Relaxed surfaces of MoIn3Al8Sb12 (P1)

Miller indices refer to the conventional cell with roughly a = 9.9 Å, b = 7.7 Å, c = 9.9 Å, alpha = 97.5°, beta = 95.8°, gamma = 82.5°. A slab's termination, or an adsorbate's site, needn't be the most stable one. Unless it was free, the lattice is the bulk crystal's, which may come from another functional.

A (10-1) slab (32 Al, 12 In, 4 Mo and 48 Sb atoms, net moment 2 μB), relaxed in r2SCAN with the first 48 atoms held:
96
Lattice="15.2555 0 0 -7.6153 13.5155 0 0 0 26.4166" pbc="T T F"
Al 1.316 3.361 10.948
Al 8.943 3.361 10.948
Al -2.487 5.703 10.938
Al 5.141 5.703 10.938
In 1.331 7.926 10.94
In 8.959 7.926 10.94
Al -2.485 10.048 10.941
Al 5.143 10.048 10.941
Al -6.322 12.401 10.958
Al 1.306 12.401 10.958
Mo 5.005 1.157 11.069
Mo 12.633 1.157 11.069
Sb -3.73 12.267 11.661
Sb 3.898 12.267 11.661
Sb 0.018 1.133 11.787
Sb 7.646 1.133 11.787
Sb 3.882 3.534 11.81
Sb 11.51 3.534 11.81
Sb 0.028 5.561 11.779
Sb 7.656 5.561 11.779
Sb -3.647 7.88 11.933
Sb 3.98 7.88 11.933
Sb 0.008 10.241 11.903
Sb 7.636 10.241 11.903
Al 0.042 1.15 14.484
Al 7.67 1.15 14.484
Al 3.882 3.447 14.502
Al 11.509 3.447 14.502
In -3.731 12.399 14.488
In 3.897 12.399 14.488
In 0.028 5.655 14.595
In 7.655 5.655 14.595
Al -3.748 7.898 14.611
Al 3.879 7.898 14.611
Al 0.048 10.192 14.591
Al 7.676 10.192 14.591
Sb 2.575 1.259 15.31
Sb 10.203 1.259 15.31
Sb -1.252 3.28 15.463
Sb 6.376 3.28 15.463
Sb 2.702 5.65 15.483
Sb 10.33 5.65 15.483
Sb -5.054 10.08 15.464
Sb 2.573 10.08 15.464
Sb -1.088 12.451 15.468
Sb 6.54 12.451 15.468
Sb -1.233 8.024 15.557
Sb 6.394 8.024 15.557
In 2.477 5.287 6.382
In 10.106 5.287 6.381
In -1.428 12.196 6.41
In 6.201 12.197 6.411
Sb 1.292 7.626 8.045
Sb 8.921 7.626 8.045
Al -1.335 7.594 8.083
Al 6.293 7.595 8.083
Al -5.163 9.953 8.094
Al 2.465 9.952 8.094
Sb -2.531 9.953 8.236
Sb 5.097 9.953 8.236
Al 2.352 0.913 8.314
Al 9.979 0.912 8.317
Sb 1.117 3.223 8.288
Sb 8.746 3.223 8.288
Sb -2.705 5.373 8.29
Sb 4.922 5.374 8.29
Sb -6.587 12.169 8.259
Sb 1.04 12.168 8.259
Sb 4.972 0.713 8.401
Sb 12.6 0.712 8.404
Al -1.482 3.041 8.871
Al 6.145 3.042 8.863
Al -5.109 10.315 18.139
Al 2.519 10.315 18.139
In 2.44 1.172 18.208
In 10.065 1.172 18.21
Al -0.982 3.41 18.168
Al 6.645 3.409 18.168
Al 2.525 5.511 18.157
Al 10.153 5.511 18.157
Mo -1.219 7.934 18.237
Mo 6.409 7.933 18.237
Al -0.954 12.424 18.177
Al 6.675 12.423 18.176
Sb 12.9 1.157 18.746
Sb -2.426 5.722 18.685
Sb 5.201 5.722 18.685
Sb 1.291 7.915 18.703
Sb 8.919 7.914 18.703
Sb -2.433 10.136 18.707
Sb 5.195 10.136 18.708
Sb 5.274 1.157 18.751
Sb 1.348 3.503 19.424
Sb 8.975 3.504 19.424
Sb -6.244 12.342 19.419
Sb 1.383 12.341 19.419

A (1-11) slab (48 Al, 18 In, 6 Mo and 72 Sb atoms), relaxed in r2SCAN with the first 60 atoms held:
144
Lattice="11.7211 0 0 -3.1436 25.1956 0 0 0 29.5553" pbc="T T F"
Al 5.222 9.258 11.678
Al -2.21 21.856 11.678
Sb 10.899 5.839 11.775
Sb 3.466 18.437 11.775
Mo 9.256 7.947 12.22
Mo 1.824 20.545 12.22
Sb 3.599 4.391 12.313
Sb 7.888 16.988 12.313
In 1.815 6.555 12.587
In 6.104 19.153 12.587
Sb 7.713 3.06 12.753
Sb 0.28 15.657 12.753
Sb 0.187 1.791 13.03
Al 6.072 5.165 12.998
Sb 4.476 14.388 13.03
Al -1.36 17.763 12.998
Sb 4.37 0.333 13.404
Al 10.199 3.821 13.41
Sb 8.659 12.931 13.404
Al 2.767 16.419 13.41
Al 2.679 2.363 13.761
Al 6.968 14.96 13.761
Sb 0.993 11.476 13.889
Sb 5.282 24.074 13.889
Al 6.825 1.012 14.227
Al -0.607 13.61 14.227
Sb 5.288 9.942 14.262
Sb -2.145 22.539 14.262
In 3.633 12.204 14.619
In 7.922 24.802 14.619
Sb 9.681 8.633 14.815
Sb 2.248 21.231 14.815
In 7.869 10.793 15.063
In 0.437 23.391 15.063
Sb 1.967 7.362 15.299
Sb 6.256 19.96 15.299
Sb 6.147 5.89 15.609
Al 0.354 9.479 15.556
Sb -1.285 18.488 15.609
Al 4.643 22.076 15.556
Al 4.495 8.001 15.909
Al 8.783 20.599 15.909
Sb 10.33 4.642 15.961
Sb 2.898 17.24 15.961
Sb 2.721 3.114 16.306
Al 8.641 6.676 16.337
Sb 7.009 15.712 16.306
Al 1.208 19.274 16.337
Al 1.119 5.244 16.701
Al 5.408 17.841 16.701
Sb 6.795 1.825 16.798
Sb -0.637 14.423 16.798
Mo 5.153 3.932 17.243
Mo 9.442 16.53 17.243
Sb 11.217 0.376 17.335
Sb 3.784 12.974 17.335
In 9.433 2.54 17.61
In 2.001 15.138 17.61
Sb 7.898 11.643 17.776
Sb 0.466 24.241 17.776
Sb 8.008 8.15 6.977
Sb 0.575 20.748 6.977
Sb 0.251 6.934 7.487
Sb 4.539 19.532 7.487
Sb 4.383 5.668 7.789
Sb 8.671 18.265 7.789
In 6.894 10.169 8.367
In -0.538 22.767 8.367
Al 10.144 8.425 8.574
Al 2.712 21.023 8.574
Sb 0.84 2.832 8.66
Sb 8.517 4.388 8.723
Al 6.77 6.394 8.71
Sb 5.129 15.43 8.66
Sb 1.085 16.986 8.723
Al -0.663 18.992 8.71
Al 2.528 7.183 8.787
Al 6.817 19.781 8.787
Sb 5.073 1.281 8.91
Sb 9.362 13.879 8.91
Al -0.619 4.981 9.137
Al 3.669 17.579 9.137
In 3.447 3.542 9.541
Sb 1.976 12.554 9.458
In 7.736 16.14 9.541
Sb 6.265 25.152 9.458
In 7.569 2.008 10.011
In 0.136 14.606 10.011
Al -0.098 1.086 10.417
Al 4.19 13.684 10.417
Sb 6.019 11.576 10.522
Sb -1.413 24.174 10.522
Sb 10.244 9.986 10.764
Al 8.647 12.239 10.832
Sb 2.812 22.584 10.764
Al 1.215 24.837 10.832
Sb 2.713 8.696 10.955
Sb 7.002 21.294 10.955
Sb 6.841 7.159 11.338
Al 1.116 10.841 11.259
Sb -0.591 19.757 11.338
Al 5.405 23.438 11.259
Al 2.003 1.219 17.994
Al 6.292 13.816 17.994
Sb 0.259 10.269 18.094
Sb 4.548 22.867 18.094
Sb 4.501 8.929 18.499
Al -1.342 12.402 18.488
Sb 8.789 21.527 18.499
Al 2.947 25 18.488
Al 7.277 4.827 18.758
Al 2.74 10.966 18.786
Al -0.155 17.425 18.758
Al 7.029 23.563 18.786
Sb 8.397 7.306 18.934
Sb 0.965 19.904 18.934
In -0.558 7.711 19.023
In 3.731 20.309 19.023
Sb 1.444 5.819 19.345
Al 7.016 9.557 19.295
Sb 5.733 18.416 19.345
Al -0.416 22.155 19.295
Mo 5.32 11.734 19.555
Mo -2.112 24.332 19.555
Al 4.422 2.356 19.717
Sb 4.719 4.983 19.719
Al 8.71 14.954 19.717
Sb 9.008 17.58 19.719
Al 0.149 3.591 19.886
Al 4.438 16.189 19.886
Sb 9.215 3.523 20.332
Sb 1.782 16.121 20.332
Sb 1.87 1.689 20.632
Sb 6.159 14.286 20.632
Al 8.454 0.994 20.656
Al 1.022 13.592 20.656
Sb 5.896 0.477 21.032
Sb -1.536 13.074 21.032
Sb 3.052 11.95 21.262
Sb 7.34 24.548 21.262
In 4.135 9.111 21.551
In 8.424 21.709 21.551
Sb 6.692 10.636 21.665
Sb -0.74 23.234 21.665

A (2-11) slab (32 Al, 12 In, 4 Mo and 48 Sb atoms, net moment 2 μB), relaxed in r2SCAN with the first 48 atoms held:
96
Lattice="11.7211 0 0 -3.329 17.3551 0 0 0 26.6505" pbc="T T F"
Sb 2.721 2.743 10.936
Sb 6.795 1.366 11.033
Sb 10.33 4.305 11.047
Sb 5.288 9.869 10.955
Sb 0.993 11.446 11.041
Sb 8.659 12.979 10.999
Sb 6.147 5.602 11.072
Sb 9.681 8.457 11.106
Sb 4.476 14.483 11.062
Sb 7.888 17.179 11.128
Sb 1.967 7.1 11.201
Sb 0.28 15.777 11.165
Al 1.119 4.667 11.93
Al 6.968 14.818 11.928
Al 1.969 0.366 12.008
In 9.433 1.816 12.017
Al 8.641 6.143 11.996
Al 4.495 7.535 11.97
In 7.869 10.453 11.968
In 3.633 11.932 11.952
Al -0.607 13.391 11.983
Al 2.767 16.316 12.014
Mo 5.153 3.255 12.069
Al 0.354 9.052 12.059
Sb 1.184 4.573 14.6
Sb 4.555 7.683 14.644
Sb 7.009 14.801 14.582
Sb 2.044 0.305 14.717
Sb 8.611 6.15 14.687
Sb 0.372 9.186 14.708
Sb -0.637 13.425 14.679
Sb 2.898 16.364 14.693
Sb 9.585 1.804 14.847
Sb 5.577 3.16 14.752
Sb 7.898 10.481 14.81
Sb 3.784 11.882 14.774
Al 4.537 0.846 15.642
Al 0.391 2.238 15.616
In 3.766 5.156 15.614
In -0.47 6.635 15.598
Al 7.011 8.094 15.629
Al 2.865 9.522 15.574
Al 5.408 16.725 15.575
Al 7.972 3.755 15.705
Al -1.336 11.02 15.659
Al 6.258 12.425 15.654
In 2.001 13.875 15.663
Mo -2.279 15.313 15.715
Sb -2.276 15.077 6.939
Sb 3.758 5.196 7.092
Sb 2.863 9.594 7.077
Sb 7.825 3.744 7.171
Sb 6.181 12.366 7.23
Sb 4.456 0.919 7.639
Sb 0.297 2.414 7.717
Sb -0.63 6.684 7.777
Sb -1.427 10.868 7.848
Sb 2.019 13.717 7.786
Sb 5.175 16.715 7.783
Sb 7.006 8.058 7.931
Al 2.873 2.991 8.188
In 7.951 17.059 8.226
Al 6.981 1.506 8.284
Al 6.131 5.477 8.265
In 2.21 7.189 8.326
Al 5.198 10.124 8.268
Al 1.232 11.233 8.33
Al 8.54 12.95 8.295
In 0.08 15.711 8.27
Al 10.133 4.219 8.354
Mo 9.472 8.524 8.41
Al 4.592 14.15 8.35
Mo 5.336 10.017 16.562
Al 8.666 13.208 17.388
Al -0.315 15.915 17.43
Al 1.139 11.602 18.223
Sb 4.389 0.741 18.321
Sb 0.18 2.344 18.322
Al 6.285 5.868 18.321
Al 2.003 7.308 18.31
Sb 6.81 8.384 18.303
Sb 3.081 9.728 18.315
Sb -1.445 11.207 18.316
Sb 6.194 12.146 18.29
Al 4.506 14.213 18.259
Sb 8.587 15.719 18.261
Sb 5.506 16.638 18.258
Al 2.744 2.776 18.376
Sb 7.877 3.764 18.412
Al 10.432 4.525 18.444
Sb 3.691 5.248 18.542
Sb -0.594 7.02 18.485
Sb 1.822 14.132 18.54
In 7.024 1.129 20.037
In 9.26 8.935 20.11
In 10.911 0.24 20.407
